Computed properties of CuAgCr2Sn2Se8 (Imm2)

This crystal was modelled from CuRhSnSe4 (Imma; itself a constructed crystal) by replacing Rh by Ir, then replacing Ir by Cr, then replacing 50% of the Cu by Ag in an ordered pattern.

VASP relaxed the cell in r2SCAN, with PBE PAW potentials (Cr, Cu, Se, Ag, Sn_d), a 500 eV cutoff, Gaussian smearing of 0.1 eV. A copy was also relaxed with PBEsol (GPAW).

Computing times, on virtual CPUs of a shared Intel Xeon server
Method | k-points | One run
r2SCAN (VASP) | 6×6×6 | not given
r2SCAN (GPAW) | 6×6×6 | 19 min on 8 CPUs
PBEsol (GPAW) | 6×6×6 | 9 min on 8 CPUs
PBEsol+DMFT (w2dynamics) | 6×6×6 | not given
One run is the wall time to compute the 14-atom cell from scratch, at fixed geometry with those k-points, plus any analysis of its bands, orbitals and charges, which differs between methods. DMFT's k-points and times are for primitive cells, which can have fewer atoms, and one run covers its bands and all the iterations of its loop.

r2SCAN tends to overstate a metal's moments. Bulk CuAgCr2Sn2Se8 was computed with parallel spins. At its relaxed geometry under PBEsol, one antiparallel start ends within 15 meV per magnetic atom, so the true order is left open.

The crystal is orthorhombic (Imm2). Its primitive cell in extended XYZ format, in Å:
14
Lattice="-3.9016 3.8061 5.4198 3.9016 -3.8061 5.4198 3.9016 3.8061 -5.4198" pbc="T T T"
Ag 0 1.903 6.601
Cu 3.902 1.903 -1.263
Se 3.902 3.763 2.892
Se 3.902 3.804 -2.814
Se 3.902 0.044 2.892
Se 0 3.808 2.606
Se 1.784 1.903 0.005
Se 2.222 1.903 5.378
Se 2.117 -1.903 5.425
Se 1.68 5.709 -0.042
Cr 0 0.004 0.01
Cr 0 3.802 0.01
Sn 1.953 1.903 2.7
Sn 5.85 1.903 2.7

Property | Method and value
Formation energy (eV/atom) | r2SCAN gives −0.550
Spin moment per atom (μB) | r2SCAN gives 0.43, PBEsol gives 0.42
Volume per atom (Å³) | r2SCAN gives 23.00, PBEsol gives 22.28

It has no band gap in r2SCAN, and the states at the Fermi level are mainly Se p and Cu d. GAM in the program VASP disagrees on the formation energy, giving −0.237 eV/atom. The machine-learned potential PET-OMat-S disagrees on the formation energy, giving −0.402 eV/atom. Dynamical mean-field theory (PBEsol+DMFT in w2dynamics; U = 4.5 eV and J = 0.7 eV on Cr d; a static U of 3 eV on Se p) describes the paramagnet at 600 K. Such results depend on U and J, and a gap is typically 0.6 eV off. The paramagnet is an insulator, whose states are 7% Cr d just below the gap and 36% just above. It has a gap of about 0.3 eV and unscreened d moments of up to 3.3 μB.

At 0 K, the machine-learned potential PET-OMat-S finds no imaginary vibration at the zone centre. Its r2SCAN energy of mixing from CuCrSnSe4 and AgCrSnSe4 in the Imma structure is +6 meV/atom.